Relaxed structures from a DFT study of Cl substituting for Cu at the coincidence interface of Al-terminated θ-CuAl2(001) with two sheets of graphene

They can include metastable forms and reference structures, such as a clean host or a free molecule. Learned potentials proposed many of the starting structures, and made any amorphous part.

A periodic cell (Al60C80ClCu29), relaxed in r2SCAN+rVV10 with the first 58 atoms held:
170
Lattice="5.9905 5.9905 0 -11.981 5.9905 0 -0.4196 -0.4196 19.7198" pbc="T T T"
C -1.664 1.918 14.944
C -3.055 2.309 14.935
C 0.729 2.502 14.941
C -0.66 2.914 14.92
C -5.859 3.106 14.927
C -7.25 3.51 14.918
C -1.061 4.307 14.917
C -2.451 4.716 14.936
C -7.655 4.902 14.927
C -9.041 5.315 14.938
C -0.06 5.302 14.94
C -5.254 5.507 14.93
C 3.722 5.499 14.941
C 2.335 5.91 14.925
C -2.864 6.102 14.932
C -4.254 6.506 14.918
C -9.45 6.704 14.92
C -10.842 7.105 14.925
C 1.934 7.302 14.92
C -8.452 7.706 14.935
C 0.545 7.71 14.938
C -4.659 7.897 14.932
C -6.044 8.309 14.936
C -2.257 8.504 14.942
C -8.843 9.097 14.944
C -6.454 9.7 14.917
C -7.846 10.1 14.92
C -5.459 10.701 14.94
C -1.261 0.516 14.996
C 1.737 3.51 14.996
C -3.456 3.708 14.985
C -4.858 4.113 14.963
C 1.332 4.911 14.953
C -6.648 5.902 14.963
C -11.84 6.102 14.953
C -0.46 6.701 14.998
C -1.862 7.109 14.981
C -7.053 7.305 14.985
C -3.652 8.898 14.981
C -4.059 10.301 14.998
Cu -1.098 0.675 17.244
Cu 1.895 3.673 17.244
Cu -3.961 3.789 17.232
Cu -6.971 6.799 17.232
Cu -0.973 6.787 17.231
Cu -3.974 9.788 17.231
Al -3.086 1.701 18.49
Al -6.033 2.825 18.484
Al -0.11 2.755 18.494
Al -7.935 4.728 18.484
Al -1.942 4.727 18.487
Al 3.975 4.66 18.494
Al -10.982 5.792 18.486
Al -4.933 5.828 18.483
Al 1.022 5.769 18.486
Al -9.06 7.675 18.49
Al -3.03 7.73 18.478
Al -6.034 8.819 18.487
Al 1.438 2.106 1.091
Al -1.548 3.214 1.084
Al -5.634 5.134 1.074
Al 0.339 5.124 1.091
Al -8.628 6.224 1.098
Al -2.645 6.239 1.087
Al 3.328 6.216 1.097
Al -4.529 8.138 1.095
Al 1.452 8.125 1.088
Al -7.536 9.216 1.079
Al -1.54 9.231 1.109
Al -5.633 11.103 1.113
Cu -0.604 1.165 2.282
Cu -3.594 4.18 2.259
Cu 2.392 4.169 2.259
Cu -6.58 7.179 2.259
Cu -0.599 7.177 2.279
Cu -3.582 10.178 2.317
Al -2.627 2.129 3.442
Al 0.339 3.22 3.42
Al -1.552 5.134 3.433
Al -4.533 6.224 3.435
Al 1.425 6.222 3.444
Al -8.641 8.121 3.431
Al -5.644 3.224 3.454
Al -7.564 5.149 3.491
Al 4.428 5.139 3.467
Al -10.546 6.199 3.488
Al -2.624 8.164 3.486
Al -5.608 9.225 3.468
Cu -3.591 4.133 4.622
Cu 2.368 4.206 4.621
Cu -6.586 7.188 4.631
Cu -0.601 1.194 4.681
Cu -0.603 7.187 4.673
Cu -3.596 10.187 4.788
Al 1.459 2.184 5.721
Al -4.472 8.087 5.748
Al -7.55 9.264 5.715
Al -4.557 2.103 5.828
Al -1.558 3.231 5.815
Al -5.621 5.14 5.752
Al 0.335 5.136 5.803
Al -2.622 6.125 5.761
Al 3.356 6.216 5.803
Al -8.62 6.255 5.832
Al -1.588 9.232 5.871
Al -5.588 11.202 5.884
Cu -6.448 7.285 7.031
Cu -3.624 4.101 7.064
Cu 2.402 4.162 7.072
Cu -0.626 7.181 7.141
Cu -0.554 1.217 7.156
Al -5.768 9.385 7.922
Al -5.77 3.309 8.031
Al 0.271 3.364 8.048
Al -10.266 6.798 8.025
Al -2.786 7.693 8.049
Al -2.682 2.046 8.075
Al -1.631 5.109 8.126
Al 4.372 5.211 8.132
Al -7.391 5.344 8.055
Al 1.448 6.212 8.095
Al -4.671 5.983 8.199
Al -8.267 8.412 8.262
Cl -3.723 9.679 8.942
C -3.001 2.308 11.641
C -4.395 2.713 11.646
C -0.605 2.906 11.646
C -1.998 3.311 11.64
C 0.398 3.91 11.647
C -2.403 4.704 11.647
C -0.006 5.303 11.647
C 0.997 6.307 11.643
C -1.204 0.511 11.668
C -0.201 1.514 11.661
C -7.196 3.507 11.713
C 1.791 3.506 11.659
C -4.8 4.106 11.663
C -6.192 4.51 11.689
C 2.794 4.509 11.662
C -3.796 5.109 11.664
C -8.991 5.302 11.723
C -10.385 5.707 11.705
C -1.399 5.708 11.654
C -6.595 5.902 11.691
C 2.391 5.902 11.652
C -7.989 6.305 11.69
C -4.2 6.502 11.696
C -5.592 6.906 11.696
C 3.394 6.905 11.654
C -10.789 7.1 11.674
C -1.804 7.102 11.691
C -3.197 7.506 11.731
C -8.393 7.699 11.677
C 0.592 7.7 11.652
C -9.787 8.104 11.671
C -0.8 8.104 11.685
C -5.995 8.299 11.711
C -7.39 8.703 11.686
C -7.794 10.096 11.683
C -5.397 10.694 11.723
C -6.79 11.098 11.69
C -3.6 8.896 11.784
C -4.993 9.301 11.757
C -2.596 9.9 11.762
Cu -1.041 0.727 19.609
Cu 1.953 3.73 19.604
Cu -3.998 3.768 19.595
Cu -6.994 6.763 19.595
Cu -1.008 6.764 19.603
Cu -3.997 9.759 19.617

A periodic cell (Al60C80ClCu29), relaxed in r2SCAN+rVV10 with the first 58 atoms held:
170
Lattice="5.9905 5.9905 0 -11.981 5.9905 0 -0.4196 -0.4196 19.7198" pbc="T T T"
C -1.664 1.918 14.944
C -3.055 2.309 14.935
C 0.729 2.502 14.941
C -0.66 2.914 14.92
C -5.859 3.106 14.927
C -7.25 3.51 14.918
C -1.061 4.307 14.917
C -2.451 4.716 14.936
C -7.655 4.902 14.927
C -9.041 5.315 14.938
C -0.06 5.302 14.94
C -5.254 5.507 14.93
C 3.722 5.499 14.941
C 2.335 5.91 14.925
C -2.864 6.102 14.932
C -4.254 6.506 14.918
C -9.45 6.704 14.92
C -10.842 7.105 14.925
C 1.934 7.302 14.92
C -8.452 7.706 14.935
C 0.545 7.71 14.938
C -4.659 7.897 14.932
C -6.044 8.309 14.936
C -2.257 8.504 14.942
C -8.843 9.097 14.944
C -6.454 9.7 14.917
C -7.846 10.1 14.92
C -5.459 10.701 14.94
C -1.261 0.516 14.996
C 1.737 3.51 14.996
C -3.456 3.708 14.985
C -4.858 4.113 14.963
C 1.332 4.911 14.953
C -6.648 5.902 14.963
C -11.84 6.102 14.953
C -0.46 6.701 14.998
C -1.862 7.109 14.981
C -7.053 7.305 14.985
C -3.652 8.898 14.981
C -4.059 10.301 14.998
Cu -1.098 0.675 17.244
Cu 1.895 3.673 17.244
Cu -3.961 3.789 17.232
Cu -6.971 6.799 17.232
Cu -0.973 6.787 17.231
Cu -3.974 9.788 17.231
Al -3.086 1.701 18.49
Al -6.033 2.825 18.484
Al -0.11 2.755 18.494
Al -7.935 4.728 18.484
Al -1.942 4.727 18.487
Al 3.975 4.66 18.494
Al -10.982 5.792 18.486
Al -4.933 5.828 18.483
Al 1.022 5.769 18.486
Al -9.06 7.675 18.49
Al -3.03 7.73 18.478
Al -6.034 8.819 18.487
Al 1.449 2.097 1.098
Al -1.54 3.211 1.076
Al -5.642 5.136 1.07
Al 0.35 5.115 1.093
Al -8.623 6.214 1.105
Al -2.643 6.243 1.078
Al 3.34 6.198 1.1
Al -4.537 8.137 1.107
Al 1.469 8.112 1.079
Al -7.539 9.211 1.093
Al -1.546 9.228 1.108
Al -5.631 11.098 1.117
Cu -3.589 4.179 2.235
Cu -0.591 1.157 2.285
Cu 2.399 4.155 2.282
Cu -6.585 7.178 2.275
Cu -0.583 7.175 2.26
Cu -3.591 10.168 2.33
Al -2.621 2.125 3.421
Al -5.634 3.229 3.429
Al 0.368 3.192 3.448
Al -1.526 5.121 3.406
Al -4.528 6.234 3.414
Al 1.442 6.204 3.44
Al -7.57 5.146 3.495
Al 4.445 5.117 3.47
Al -10.548 6.173 3.52
Al -8.637 8.102 3.462
Al -2.62 8.146 3.473
Al -5.595 9.199 3.514
Cu -3.556 4.155 4.58
Cu -0.58 7.158 4.638
Cu -0.602 1.16 4.676
Cu 2.401 4.192 4.66
Cu -6.585 7.167 4.665
Cu -3.566 10.145 4.809
Al -5.565 5.134 5.716
Al -2.644 6.206 5.729
Al -4.548 2.162 5.777
Al 1.44 2.179 5.79
Al -1.54 3.254 5.761
Al 0.359 5.126 5.805
Al 3.329 6.247 5.815
Al -7.536 9.226 5.769
Al -1.474 9.205 5.79
Al -8.665 6.193 5.875
Al -4.563 8.124 5.872
Al -5.566 11.111 5.94
Cu -3.581 4.208 7.008
Cu -0.663 1.24 7.1
Cu 2.408 4.21 7.119
Cu -6.663 7.057 7.097
Cu -0.592 7.18 7.084
Al -7.031 4.894 8.038
Al -2.678 7.896 8.024
Al -2.666 2.194 8.07
Al 0.285 3.328 8.068
Al -1.572 5.14 8.068
Al 4.493 5.146 8.087
Al -4.551 6.199 8.094
Al 1.489 6.285 8.057
Al -10.598 6.606 8.12
Al -8.593 8.16 8.117
Al -5.915 9.119 8.077
Al -5.334 2.989 8.248
Cl -3.054 10.056 8.904
C -2.572 1.013 11.642
C -2.977 2.407 11.64
C -0.581 3.005 11.643
C -1.974 3.41 11.637
C 0.422 4.009 11.643
C 2.819 4.608 11.645
C -2.379 4.803 11.638
C 0.018 5.402 11.64
C -1.375 5.806 11.645
C 2.415 6 11.638
C 1.021 6.405 11.638
C -1.18 0.609 11.654
C -0.177 1.613 11.657
C -4.371 2.812 11.651
C -7.172 3.606 11.733
C 1.815 3.605 11.652
C -4.776 4.205 11.666
C -6.169 4.608 11.698
C -3.772 5.208 11.653
C -8.967 5.401 11.745
C -10.36 5.806 11.706
C -6.572 6.001 11.688
C -7.966 6.404 11.698
C -4.176 6.601 11.674
C -5.569 7.004 11.675
C -10.765 7.2 11.677
C -1.78 7.2 11.681
C -3.173 7.604 11.705
C -8.369 7.798 11.669
C 0.616 7.799 11.655
C -9.762 8.203 11.671
C -0.777 8.203 11.69
C -5.972 8.397 11.673
C -7.366 8.802 11.66
C -4.968 9.4 11.707
C -7.769 10.194 11.655
C -5.372 10.793 11.694
C -6.766 11.197 11.663
C -8.563 4.009 11.781
C -3.576 8.996 11.755
Cu -1.037 0.726 19.612
Cu 1.955 3.724 19.611
Cu -4 3.767 19.587
Cu -6.995 6.766 19.599
Cu -1.003 6.764 19.596
Cu -3.999 9.755 19.623

A periodic cell (Al60C80Cu30), relaxed in r2SCAN+rVV10 with the first 58 atoms held:
170
Lattice="5.9905 5.9905 0 -11.981 5.9905 0 -0.4196 -0.4196 19.7198" pbc="T T T"
C -1.664 1.918 14.944
C -3.055 2.309 14.935
C 0.729 2.502 14.941
C -0.66 2.914 14.92
C -5.859 3.106 14.927
C -7.25 3.51 14.918
C -1.061 4.307 14.917
C -2.451 4.716 14.936
C -7.655 4.902 14.927
C -9.041 5.315 14.938
C -0.06 5.302 14.94
C -5.254 5.507 14.93
C 3.722 5.499 14.941
C 2.335 5.91 14.925
C -2.864 6.102 14.932
C -4.254 6.506 14.918
C -9.45 6.704 14.92
C -10.842 7.105 14.925
C 1.934 7.302 14.92
C -8.452 7.706 14.935
C 0.545 7.71 14.938
C -4.659 7.897 14.932
C -6.044 8.309 14.936
C -2.257 8.504 14.942
C -8.843 9.097 14.944
C -6.454 9.7 14.917
C -7.846 10.1 14.92
C -5.459 10.701 14.94
C -1.261 0.516 14.996
C 1.737 3.51 14.996
C -3.456 3.708 14.985
C -4.858 4.113 14.963
C 1.332 4.911 14.953
C -6.648 5.902 14.963
C -11.84 6.102 14.953
C -0.46 6.701 14.998
C -1.862 7.109 14.981
C -7.053 7.305 14.985
C -3.652 8.898 14.981
C -4.059 10.301 14.998
Cu -1.098 0.675 17.244
Cu 1.895 3.673 17.244
Cu -3.961 3.789 17.232
Cu -6.971 6.799 17.232
Cu -0.973 6.787 17.231
Cu -3.974 9.788 17.231
Al -3.086 1.701 18.49
Al -6.033 2.825 18.484
Al -0.11 2.755 18.494
Al -7.935 4.728 18.484
Al -1.942 4.727 18.487
Al 3.975 4.66 18.494
Al -10.982 5.792 18.486
Al -4.933 5.828 18.483
Al 1.022 5.769 18.486
Al -9.06 7.675 18.49
Al -3.03 7.73 18.478
Al -6.034 8.819 18.487
Al 1.437 2.109 1.109
Al -1.547 3.215 1.099
Al -5.63 5.134 1.089
Al 0.34 5.122 1.11
Al -8.628 6.227 1.101
Al -2.636 6.23 1.102
Al 3.328 6.206 1.109
Al -4.53 8.125 1.101
Al 1.457 8.125 1.102
Al -7.543 9.212 1.099
Al -1.533 9.225 1.109
Al -5.642 11.104 1.109
Cu -0.608 1.169 2.294
Cu -3.588 4.179 2.286
Cu 2.388 4.163 2.296
Cu -6.582 7.173 2.285
Cu -0.591 7.174 2.292
Cu -3.587 10.169 2.291
Al -2.631 2.142 3.474
Al -5.62 3.211 3.478
Al 0.361 3.203 3.483
Al -7.548 5.142 3.476
Al -1.558 5.143 3.478
Al 4.423 5.133 3.483
Al -10.548 6.203 3.477
Al -4.553 6.207 3.469
Al 1.433 6.203 3.478
Al -8.619 8.132 3.474
Al -2.624 8.137 3.475
Al -5.619 9.202 3.476
Cu -0.597 1.174 4.69
Cu -3.59 4.175 4.681
Cu 2.394 4.174 4.691
Cu -6.587 7.172 4.68
Cu -0.597 7.172 4.691
Cu -3.589 10.164 4.689
Al -4.537 2.127 5.845
Al 1.453 2.126 5.849
Al -1.537 3.227 5.838
Al -5.645 5.119 5.831
Al -8.636 6.223 5.843
Al -2.648 6.221 5.845
Al 3.346 6.223 5.85
Al -4.54 8.113 5.842
Al -7.532 9.221 5.839
Al -5.64 11.109 5.847
Al 0.345 5.125 5.85
Al -1.541 9.216 5.852
Cu -0.589 1.177 7.141
Cu -3.592 4.171 7.127
Cu 2.397 4.181 7.142
Cu -6.591 7.171 7.128
Cu -0.601 7.171 7.146
Cu -3.59 10.16 7.141
Al -2.657 2.111 8.1
Al -5.666 3.258 8.096
Al 0.322 3.257 8.098
Al -7.506 5.099 8.097
Al -1.521 5.094 8.097
Al 4.48 5.092 8.097
Al -4.538 6.222 8.102
Al -10.485 6.251 8.094
Al 1.489 6.268 8.094
Al -8.658 8.103 8.098
Al -2.701 8.064 8.089
Al -5.665 9.237 8.098
C -0.32 1.431 11.614
C -1.713 1.835 11.616
C 0.683 2.434 11.615
C -4.513 2.63 11.617
C -5.906 3.034 11.615
C -2.117 3.229 11.617
C -3.51 3.633 11.617
C 0.279 3.828 11.618
C -1.114 4.232 11.62
C -6.311 4.427 11.621
C 2.674 4.427 11.614
C -7.703 4.831 11.616
C 1.282 4.831 11.615
C -3.914 5.026 11.616
C -5.308 5.43 11.617
C 3.678 5.43 11.615
C -10.503 5.625 11.614
C -1.518 5.625 11.615
C -11.897 6.029 11.615
C -2.912 6.029 11.619
C -8.108 6.225 11.617
C 0.878 6.225 11.614
C -9.5 6.629 11.62
C -0.515 6.629 11.614
C -5.712 6.824 11.616
C 3.274 6.823 11.62
C -7.104 7.228 11.617
C 1.882 7.228 11.62
C -3.316 7.422 11.62
C -4.708 7.826 11.619
C -9.905 8.021 11.62
C -0.919 8.021 11.613
C -2.312 8.425 11.613
C -7.508 8.621 11.617
C -8.902 9.025 11.616
C -5.112 9.219 11.615
C -6.505 9.624 11.62
C -2.717 9.819 11.613
C -4.108 10.223 11.614
C -6.91 11.016 11.618
Cu -1.041 0.731 19.618
Cu 1.95 3.73 19.62
Cu -3.998 3.766 19.607
Cu -6.995 6.763 19.606
Cu -1.005 6.763 19.612
Cu -3.997 9.755 19.612

A slab (Al60C80ClCu29), relaxed in r2SCAN+rVV10 with the first 58 atoms held:
170
Lattice="5.9905 5.9905 0 -11.981 5.9905 0 0 0 29.23" pbc="T T F"
C -1.664 1.918 9.841
C -3.055 2.309 9.832
C 0.729 2.502 9.838
C -0.66 2.914 9.816
C -5.859 3.106 9.823
C -1.061 4.307 9.814
C -2.451 4.716 9.832
C -7.655 4.902 9.823
C 1.332 4.911 9.85
C -9.041 5.315 9.835
C -0.06 5.302 9.836
C -5.254 5.507 9.826
C 3.722 5.499 9.838
C 2.335 5.91 9.822
C -11.84 6.102 9.85
C -2.864 6.102 9.829
C -4.254 6.506 9.815
C -9.45 6.704 9.817
C -10.842 7.105 9.822
C 1.934 7.302 9.817
C -8.452 7.706 9.832
C 0.545 7.71 9.835
C -4.659 7.897 9.829
C -6.044 8.309 9.832
C -2.257 8.504 9.838
C -8.843 9.097 9.841
C -1.26 9.5 9.814
C -6.454 9.7 9.814
C -7.846 10.1 9.816
C -5.459 10.701 9.836
C 1.737 3.51 9.893
C -3.456 3.708 9.882
C -4.858 4.113 9.86
C -6.648 5.902 9.86
C 4.729 6.506 9.893
C -0.46 6.701 9.895
C -1.862 7.109 9.878
C -7.053 7.305 9.882
C -3.652 8.898 9.878
C -4.059 10.301 9.895
Cu -1.098 0.675 12.141
Cu 1.895 3.673 12.141
Cu -3.961 3.789 12.129
Cu -6.971 6.799 12.129
Cu -0.973 6.787 12.128
Cu -3.974 9.788 12.128
Al -3.086 1.701 13.387
Al -0.11 2.755 13.391
Al -7.935 4.728 13.38
Al -1.942 4.727 13.384
Al 3.975 4.66 13.391
Al -10.982 5.792 13.383
Al -4.933 5.828 13.38
Al 1.022 5.769 13.383
Al -9.06 7.675 13.387
Al -3.03 7.73 13.375
Al -6.034 8.819 13.384
Al -0.043 8.815 13.38
C -0.199 1.49 6.485
C -2.999 2.285 6.485
C -4.393 2.689 6.485
C -0.603 2.884 6.484
C -1.996 3.288 6.484
C 1.793 3.483 6.486
C 0.4 3.887 6.485
C -4.796 4.082 6.486
C -6.19 4.486 6.485
C 2.796 4.486 6.485
C -2.4 4.681 6.485
C -3.793 5.085 6.485
C -8.99 5.28 6.485
C -0.004 5.28 6.485
C -10.383 5.684 6.484
C -1.397 5.684 6.486
C -6.593 5.879 6.485
C 2.392 5.88 6.484
C -7.987 6.283 6.485
C 0.999 6.283 6.484
C -4.197 6.479 6.485
C 4.788 6.478 6.486
C -5.59 6.882 6.485
C 3.395 6.882 6.485
C -10.787 7.078 6.484
C -1.801 7.077 6.487
C -3.195 7.481 6.486
C -8.39 7.677 6.485
C 0.595 7.677 6.485
C -9.784 8.08 6.485
C -0.798 8.08 6.485
C -5.994 8.276 6.485
C -7.388 8.679 6.484
C -3.598 8.875 6.487
C -4.992 9.278 6.486
C -1.202 9.474 6.484
C -2.595 9.877 6.485
C -7.791 10.073 6.484
C -5.395 10.672 6.485
C -6.789 11.075 6.485
Cu -1.038 0.731 14.518
Cu 1.952 3.73 14.509
Cu -3.997 3.766 14.504
Cu -6.995 6.759 14.501
Cu -1.005 6.765 14.508
Cu -3.998 9.752 14.517
Al 1.02 1.684 15.715
Al -1.962 2.789 15.71
Al -6.051 4.706 15.691
Al -0.08 4.702 15.711
Al -9.052 5.797 15.711
Al -3.052 5.807 15.708
Al 2.919 5.794 15.716
Al -4.95 7.7 15.713
Al 1.032 7.703 15.714
Al -7.958 8.783 15.703
Al -1.958 8.801 15.724
Al -6.057 10.682 15.72
Cu -1.013 0.74 16.926
Cu 1.98 3.747 16.891
Cu -4.006 3.756 16.901
Cu -7.008 6.733 16.897
Cu -1.015 6.75 16.912
Cu -4.01 9.739 16.927
Al -3.021 1.703 18.1
Al -0.043 2.765 18.097
Al -7.995 4.689 18.118
Al -1.956 4.7 18.078
Al 4.041 4.695 18.093
Al -10.962 5.744 18.138
Al -4.966 5.783 18.084
Al 1.009 5.79 18.08
Al -9.057 7.688 18.071
Al -3.042 7.716 18.117
Al -6.034 8.76 18.104
Al -0.053 8.772 18.103
Cu -0.98 0.713 19.34
Cu -3.983 3.718 19.282
Cu 1.997 3.775 19.257
Cu -7.044 6.7 19.281
Cu -1.031 6.737 19.316
Cu -4.012 9.701 19.371
Al 1.08 1.74 20.418
Al -6.068 4.633 20.393
Al -0.06 4.684 20.437
Al -4.992 7.646 20.407
Al -7.905 8.791 20.393
Al -1.93 2.758 20.474
Al -9.098 5.709 20.536
Al -3.088 5.75 20.455
Al 2.962 5.815 20.476
Al 1.005 7.677 20.459
Al -2.048 8.77 20.57
Al -5.911 10.68 20.593
Cu -3.997 3.708 21.725
Cu 2.037 3.824 21.674
Cu -7.084 6.662 21.69
Cu -0.957 0.736 21.817
Cu -1.101 6.723 21.778
Al -3.396 7.441 22.634
Al -3.11 1.62 22.713
Al -1.848 4.545 22.672
Al 4.215 4.57 22.663
Al 0.986 5.816 22.728
Al -6.012 8.588 22.733
Al -0.097 8.79 22.712
Al 0.097 2.778 22.78
Al -7.936 4.641 22.79
Al -5.221 5.543 22.844
Al -10.747 6.096 22.778
Al -8.904 7.937 22.796
Cl -3.607 10.707 24.443

A slab (Al60C80ClCu29), relaxed in r2SCAN+rVV10 with the first 58 atoms held:
170
Lattice="5.9905 5.9905 0 -11.981 5.9905 0 0 0 29.23" pbc="T T F"
C -1.664 1.918 9.841
C -3.055 2.309 9.832
C 0.729 2.502 9.838
C -0.66 2.914 9.816
C -5.859 3.106 9.823
C -1.061 4.307 9.814
C -2.451 4.716 9.832
C -7.655 4.902 9.823
C 1.332 4.911 9.85
C -9.041 5.315 9.835
C -0.06 5.302 9.836
C -5.254 5.507 9.826
C 3.722 5.499 9.838
C 2.335 5.91 9.822
C -11.84 6.102 9.85
C -2.864 6.102 9.829
C -4.254 6.506 9.815
C -9.45 6.704 9.817
C -10.842 7.105 9.822
C 1.934 7.302 9.817
C -8.452 7.706 9.832
C 0.545 7.71 9.835
C -4.659 7.897 9.829
C -6.044 8.309 9.832
C -2.257 8.504 9.838
C -8.843 9.097 9.841
C -1.26 9.5 9.814
C -6.454 9.7 9.814
C -7.846 10.1 9.816
C -5.459 10.701 9.836
C 1.737 3.51 9.893
C -3.456 3.708 9.882
C -4.858 4.113 9.86
C -6.648 5.902 9.86
C 4.729 6.506 9.893
C -0.46 6.701 9.895
C -1.862 7.109 9.878
C -7.053 7.305 9.882
C -3.652 8.898 9.878
C -4.059 10.301 9.895
Cu -1.098 0.675 12.141
Cu 1.895 3.673 12.141
Cu -3.961 3.789 12.129
Cu -6.971 6.799 12.129
Cu -0.973 6.787 12.128
Cu -3.974 9.788 12.128
Al -3.086 1.701 13.387
Al -0.11 2.755 13.391
Al -7.935 4.728 13.38
Al -1.942 4.727 13.384
Al 3.975 4.66 13.391
Al -10.982 5.792 13.383
Al -4.933 5.828 13.38
Al 1.022 5.769 13.383
Al -9.06 7.675 13.387
Al -3.03 7.73 13.375
Al -6.034 8.819 13.384
Al -0.043 8.815 13.38
C -1.198 0.624 6.486
C 1.199 1.223 6.484
C -0.195 1.626 6.485
C 2.201 2.225 6.485
C -2.995 2.421 6.485
C -4.388 2.824 6.485
C -0.598 3.02 6.484
C -1.992 3.423 6.484
C -7.188 3.619 6.484
C 1.798 3.619 6.487
C 0.404 4.022 6.486
C -4.792 4.218 6.486
C 4.194 4.218 6.484
C -6.185 4.621 6.485
C 2.801 4.621 6.485
C -2.396 4.817 6.485
C -3.789 5.221 6.485
C 5.197 5.22 6.486
C -8.985 5.416 6.485
C 0.001 5.416 6.486
C -10.378 5.82 6.484
C -1.393 5.819 6.486
C -6.589 6.015 6.486
C 2.397 6.015 6.484
C -7.982 6.418 6.485
C 1.003 6.419 6.484
C -4.193 6.614 6.485
C -5.586 7.018 6.485
C 3.4 7.017 6.485
C -1.796 7.213 6.487
C -3.19 7.617 6.487
C -8.386 7.812 6.485
C 0.6 7.812 6.485
C -0.794 8.216 6.485
C -5.99 8.411 6.485
C -7.383 8.815 6.484
C -3.594 9.01 6.487
C -4.987 9.414 6.486
C -2.591 10.013 6.485
C -5.391 10.807 6.485
Cu -1.041 0.732 14.527
Cu 1.954 3.725 14.528
Cu -3.998 3.764 14.505
Cu -7 6.766 14.506
Cu -1.003 6.758 14.492
Cu -4.001 9.758 14.495
Al 0.998 1.696 15.735
Al -1.964 2.783 15.717
Al -6.045 4.718 15.703
Al -0.07 4.682 15.717
Al -9.058 5.82 15.702
Al -3.06 5.8 15.702
Al 2.924 5.766 15.735
Al -4.96 7.702 15.698
Al 1.062 7.691 15.694
Al -7.969 8.796 15.722
Al -1.951 8.809 15.692
Al -6.07 10.691 15.717
Cu -1.032 0.747 16.945
Cu -3.992 3.743 16.91
Cu 1.968 3.731 16.946
Cu -1.002 6.745 16.862
Cu -7.012 6.757 16.914
Cu -4.017 9.747 16.875
Al -3.056 7.693 18.026
Al -3.031 1.704 18.14
Al -7.968 4.712 18.065
Al -1.948 4.681 18.067
Al -10.99 5.783 18.104
Al -4.985 5.757 18.097
Al 1.029 5.766 18.097
Al -9.056 7.694 18.126
Al -6.071 8.79 18.078
Al -0.032 8.775 18.059
Al -0.048 2.745 18.173
Al 3.976 4.724 18.163
Cu -1.024 6.747 19.212
Cu -4.002 9.71 19.238
Cu -3.985 3.728 19.312
Cu -7.017 6.724 19.317
Cu -1.038 0.729 19.398
Cu 1.971 3.714 19.376
Al -0.062 4.723 20.428
Al -9.119 5.791 20.434
Al -3.029 5.766 20.412
Al -4.939 7.643 20.4
Al 1.037 7.667 20.406
Al -1.928 8.79 20.377
Al -6.066 10.638 20.407
Al -6.036 4.681 20.464
Al -7.979 8.732 20.534
Al 0.884 1.699 20.606
Al -1.944 2.732 20.594
Al 2.949 5.793 20.579
Cu -0.994 6.772 21.621
Cu -3.968 9.677 21.64
Cu -3.98 3.736 21.769
Cu -7.038 6.696 21.774
Cu 2.005 3.715 21.855
Al -7.921 4.58 22.668
Al 4.258 4.556 22.65
Al -11.07 5.573 22.741
Al -4.873 5.855 22.672
Al -9.274 7.475 22.701
Al -3.001 7.702 22.68
Al -0.038 8.746 22.726
Al -3.213 1.647 22.832
Al -0.174 3.063 22.823
Al -2.014 4.893 22.766
Al 0.954 5.778 22.777
Al -5.899 8.663 22.754
Cl -1.473 1.707 24.425
